Relaxed structures: Al0.6875Ga0.3125As0.75P0.25/AlAs0.625P0.375 on GaAs(110)

Each layer is strained to the substrate's lattice, and an alloy is one quasirandom cell.

A superlattice of the two layers (Al54As44Ga10P20), relaxed in r2SCAN:
128
Lattice="7.9917 0 0 0 11.302 0 0 0 31.5043" pbc="T T T"
As 5.986 4.262 0.948
Al 3.995 5.701 0.911
As 2.006 4.261 0.968
Al 0 5.671 0.99
As 2.004 9.884 0.952
P 5.986 9.88 0.968
Ga 4.042 11.272 1.005
Al 7.943 11.259 0.98
Al 5.994 2.838 2.945
As 4.006 7.082 2.937
Al 5.994 8.525 2.929
As 4.002 1.413 2.993
As 7.986 1.409 2.958
Al 1.998 2.831 2.953
As 7.981 7.083 2.991
Ga 1.999 8.491 2.963
Ga 4.002 5.643 4.934
Al 4 0.021 5.012
Al 7.988 0.038 4.992
As 1.985 4.229 4.966
As 6.009 4.229 4.956
Al 7.987 5.688 5.008
As 1.99 9.914 4.96
As 6.001 9.912 4.958
P 4.003 1.409 6.936
P 7.986 1.412 6.93
Al 2.001 2.743 6.928
Al 5.992 2.753 6.917
As 4.002 7.078 6.918
P 7.983 7.084 6.933
Ga 1.956 8.443 6.915
Ga 6.033 8.48 6.953
Al 0.001 5.68 8.847
Ga 4.04 11.282 8.845
Al 7.947 11.299 8.848
As 1.987 4.235 8.868
As 6.003 4.237 8.869
Al 3.994 5.637 8.887
As 1.99 9.908 8.873
P 6.003 9.904 8.872
Al 5.996 8.534 10.828
As 4.003 1.405 10.861
As 7.985 1.404 10.862
Al 1.992 2.823 10.858
Al 6 2.834 10.868
As 4.008 7.082 10.869
As 7.979 7.085 10.86
Ga 1.998 8.496 10.873
Al 3.999 0.021 12.891
Al 7.987 0.036 12.894
As 1.984 4.231 12.864
As 6.008 4.232 12.873
Ga 4 5.645 12.867
Al 7.986 5.691 12.886
As 1.99 9.912 12.873
As 6.001 9.909 12.864
P 4.002 1.412 14.813
P 7.985 1.412 14.834
Al 2.002 2.75 14.827
Al 5.99 2.757 14.833
P 7.983 7.078 14.815
Ga 1.951 8.441 14.827
As 3.999 7.076 14.853
Ga 6.035 8.47 14.856
Al 7.99 5.673 16.73
Al 4.043 11.28 16.71
Al 7.944 11.284 16.744
As 1.997 4.24 16.775
As 5.995 4.239 16.795
As 1.997 9.899 16.795
P 5.995 9.893 16.776
Al 3.997 5.671 16.852
As 4.012 1.385 18.723
Al 1.998 2.796 18.747
As 7.977 7.094 18.723
Al 5.953 8.51 18.736
As 7.975 1.387 18.755
Al 5.993 2.844 18.806
P 4.013 7.094 18.775
Al 2.041 8.461 18.788
As 2.015 4.27 20.7
P 5.976 4.27 20.71
Al 7.943 5.623 20.685
Al 4.044 5.697 20.717
P 2.013 9.866 20.705
P 5.98 9.867 20.702
Al 3.998 11.218 20.685
Al 7.99 11.194 20.699
As 4.011 1.392 22.638
As 7.977 1.39 22.644
Al 5.988 2.849 22.618
As 7.978 7.094 22.64
Al 2.043 8.456 22.62
Al 2.003 2.805 22.659
P 4.011 7.093 22.659
Al 5.951 8.5 22.662
As 2.015 4.265 24.626
As 5.978 4.264 24.626
Al 3.999 5.734 24.627
Al 7.991 5.664 24.623
As 2.01 9.872 24.626
P 5.98 9.868 24.626
Al 7.942 11.247 24.624
Al 4.045 11.265 24.623
As 4.011 1.394 26.607
As 7.976 1.391 26.604
Al 2.003 2.805 26.593
Al 5.988 2.85 26.635
P 4.011 7.092 26.595
As 7.979 7.093 26.606
Al 2.043 8.457 26.633
Al 5.95 8.5 26.59
P 5.977 4.268 28.545
Al 4.044 5.695 28.537
P 2.013 9.868 28.547
P 5.98 9.868 28.549
As 2.015 4.268 28.555
Al 7.944 5.621 28.56
Al 3.999 11.216 28.557
Al 7.99 11.197 28.55
As 4.011 1.391 30.51
As 7.975 1.389 30.495
Al 2 2.798 30.513
Al 5.991 2.846 30.454
P 4.014 7.094 30.475
As 7.978 7.1 30.513
Al 2.047 8.456 30.46
Al 5.948 8.507 30.512
